Relaxed structures from a DFT study of a free-standing (-111) film of 5 cation layers cut from monoclinic (P21/c) HfO2; with 1 NH3 taken up on each face per 44 Å² cell

They can include metastable forms, forms that only their symmetry keeps from distorting, and reference structures, such as a clean host or a free molecule. Many lattices were held, and may come from another functional. Learned potentials proposed many of the starting structures, and made any amorphous part.

A film (6 H, 20 Hf, 2 N and 40 O atoms), relaxed in r2SCAN+rVV10:
68
Lattice="6.6928 0 0 3.2212 6.5086 0 0 0 32.6" pbc="T T F"
H 5.855 0.957 7.022
H 4.221 1.023 7.21
N 5.089 0.74 7.65
H 8.308 6.229 7.803
O 8.499 4.415 8.778
O 5.548 3.487 9.202
O 0.414 0.061 9.324
O 3.382 2.267 9.605
Hf 3.581 4.386 9.707
Hf 5.402 1.504 9.846
O 7.261 6.426 10.119
Hf 2.12 0.796 10.267
Hf 7.139 4.374 10.258
O 7.318 2.227 10.685
O 5.153 5.295 10.959
O 2.389 4.393 11.296
O 5.113 1.866 11.879
O 2.348 1.088 12.296
O 6.883 4.165 12.509
Hf 7.052 1.997 12.812
O 3.409 6.456 12.907
Hf 5.36 5.54 13.07
Hf 8.813 4.906 13.267
Hf 3.864 1.991 13.51
O 4.072 4.016 13.455
O 7.31 6.323 13.809
O 1.888 2.883 14.033
O 5.787 2.074 14.398
O 5.136 6.041 15.061
O 9.042 5.197 15.434
O 3.622 1.777 15.655
O 6.871 4.069 16.039
Hf 7.066 6.105 15.959
Hf 2.12 3.186 16.206
Hf 5.58 2.526 16.395
O 0.83 1.643 16.562
Hf 3.856 6.116 16.642
O 4.079 3.935 16.946
O 5.351 0.515 17.167
O 5.785 6.18 17.539
O 1.913 3.638 18.203
O 5.812 2.829 18.568
O 3.612 5.898 18.792
O 3.627 1.696 19.146
Hf 3.837 3.721 19.091
Hf 5.58 0.806 19.333
Hf 2.341 0.172 19.531
O 7.513 5.764 19.694
Hf 7.341 3.714 19.789
O 0.817 1.547 20.092
O 5.352 4.624 20.305
O 2.587 3.846 20.721
O 5.311 1.319 21.305
O 2.547 0.417 21.642
O 7.074 3.485 21.916
Hf 7.253 1.338 22.342
Hf 5.579 4.916 22.334
O 3.659 5.794 22.48
Hf 2.297 4.208 22.755
Hf 4.118 1.326 22.894
O 4.317 3.445 22.996
O 7.285 5.651 23.276
O 2.152 2.225 23.399
O 5.893 1.297 23.822
H 9.306 5.99 24.798
N 2.609 4.971 24.95
H 3.478 4.687 25.391
H 8.536 4.755 25.578

A film (6 H, 20 Hf, 2 N and 40 O atoms), relaxed in r2SCAN+rVV10:
68
Lattice="6.6928 0 0 3.2212 6.5086 0 0 0 32.8" pbc="T T F"
H 5.855 0.978 7.004
H 4.22 1.046 7.189
N 5.087 0.763 7.632
H 8.304 6.253 7.786
O 8.496 4.439 8.762
O 5.545 3.512 9.183
O 0.411 0.086 9.308
O 3.38 2.293 9.593
Hf 3.578 4.411 9.691
Hf 5.4 1.529 9.827
O 7.257 6.451 10.097
Hf 2.118 0.819 10.25
Hf 7.136 4.4 10.242
O 7.316 2.253 10.668
O 5.149 5.319 10.943
O 2.383 4.425 11.279
O 5.111 1.883 11.861
O 2.346 1.109 12.279
O 6.88 4.191 12.493
Hf 7.051 2.022 12.791
O 3.407 6.483 12.903
Hf 5.357 5.563 13.059
Hf 8.811 4.931 13.252
O 4.067 4.038 13.429
Hf 3.861 2.014 13.491
O 7.309 6.346 13.8
O 1.884 2.906 14.012
O 5.783 2.112 14.375
O 5.138 6.04 15.055
O 9.042 5.212 15.422
O 3.621 1.796 15.636
Hf 7.063 6.123 15.952
O 6.872 4.091 16.059
Hf 2.122 3.204 16.184
Hf 5.584 2.531 16.372
O 0.824 1.657 16.509
Hf 3.851 6.139 16.636
O 4.091 3.949 16.931
O 5.349 0.533 17.156
O 5.778 6.241 17.534
O 1.935 3.59 18.186
O 5.811 2.822 18.558
O 3.61 5.896 18.776
Hf 3.856 3.726 19.054
O 3.653 1.707 19.231
Hf 5.585 0.797 19.365
Hf 2.352 0.169 19.542
O 7.506 5.741 19.626
Hf 7.324 3.705 19.749
O 0.846 1.539 20.076
O 5.337 4.636 20.308
O 2.586 3.916 20.672
O 5.362 1.137 21.356
O 2.586 0.376 21.697
O 7.068 3.451 21.828
Hf 7.269 1.315 22.36
Hf 5.637 4.888 22.353
Hf 2.327 4.204 22.622
O 3.725 5.769 22.686
O 4.331 3.405 22.918
Hf 4.145 1.327 23.007
O 7.42 5.517 23.28
O 2.146 2.299 23.358
O 5.972 1.433 23.832
N 3.692 0.965 25.296
H 7.152 6.503 25.469
H 2.748 1.162 25.61
H 4.357 1.546 25.796

A film (6 H, 20 Hf, 2 N and 40 O atoms), relaxed in r2SCAN+rVV10:
68
Lattice="6.6928 0 0 3.2212 6.5086 0 0 0 31.6" pbc="T T F"
H 5.842 0.967 6.977
H 4.208 1.035 7.164
N 5.076 0.751 7.604
H 8.293 6.24 7.755
O 8.485 4.424 8.731
O 5.534 3.496 9.156
O 0.399 0.07 9.28
O 3.368 2.276 9.559
Hf 3.567 4.396 9.66
Hf 5.388 1.513 9.8
O 7.248 6.435 10.072
Hf 2.106 0.804 10.221
Hf 7.125 4.383 10.212
O 7.305 2.237 10.639
O 5.138 5.303 10.912
O 2.374 4.404 11.249
O 5.099 1.875 11.833
O 2.335 1.096 12.249
O 6.869 4.175 12.463
Hf 7.039 2.007 12.764
O 3.395 6.466 12.864
Hf 5.345 5.549 13.026
Hf 8.8 4.913 13.22
O 4.058 4.024 13.406
Hf 3.847 2.001 13.463
O 7.299 6.332 13.764
O 1.874 2.892 13.984
O 5.772 2.087 14.349
O 5.125 6.044 15.017
O 9.032 5.204 15.39
O 3.609 1.786 15.609
Hf 7.059 6.114 15.91
O 6.86 4.078 16.006
Hf 2.107 3.196 16.168
Hf 5.573 2.523 16.342
O 0.817 1.648 16.498
Hf 3.836 6.13 16.598
O 4.081 3.943 16.898
O 5.339 0.526 17.127
O 5.772 6.198 17.486
O 1.911 3.617 18.159
O 5.811 2.83 18.53
O 3.601 5.905 18.747
Hf 3.863 3.732 19.019
O 3.642 1.702 19.148
Hf 5.559 0.813 19.342
Hf 2.345 0.141 19.472
O 7.51 5.754 19.6
Hf 7.294 3.732 19.744
O 0.832 1.542 20.044
O 5.34 4.646 20.3
O 2.581 3.85 20.611
O 5.352 1.247 21.351
O 2.598 0.434 21.565
O 7.063 3.449 21.851
Hf 0.665 1.333 22.187
Hf 2.429 4.204 22.532
Hf 5.693 4.971 22.475
O 3.731 5.815 22.479
Hf 4.027 1.233 22.942
O 7.716 5.616 22.928
O 4.417 3.409 22.996
O 2.171 2.287 23.286
N 5.976 1.338 24.035
O 5.883 6.328 24.184
H 1.885 0.236 24.571
H 6.173 0.524 24.611
H 6.082 2.159 24.623
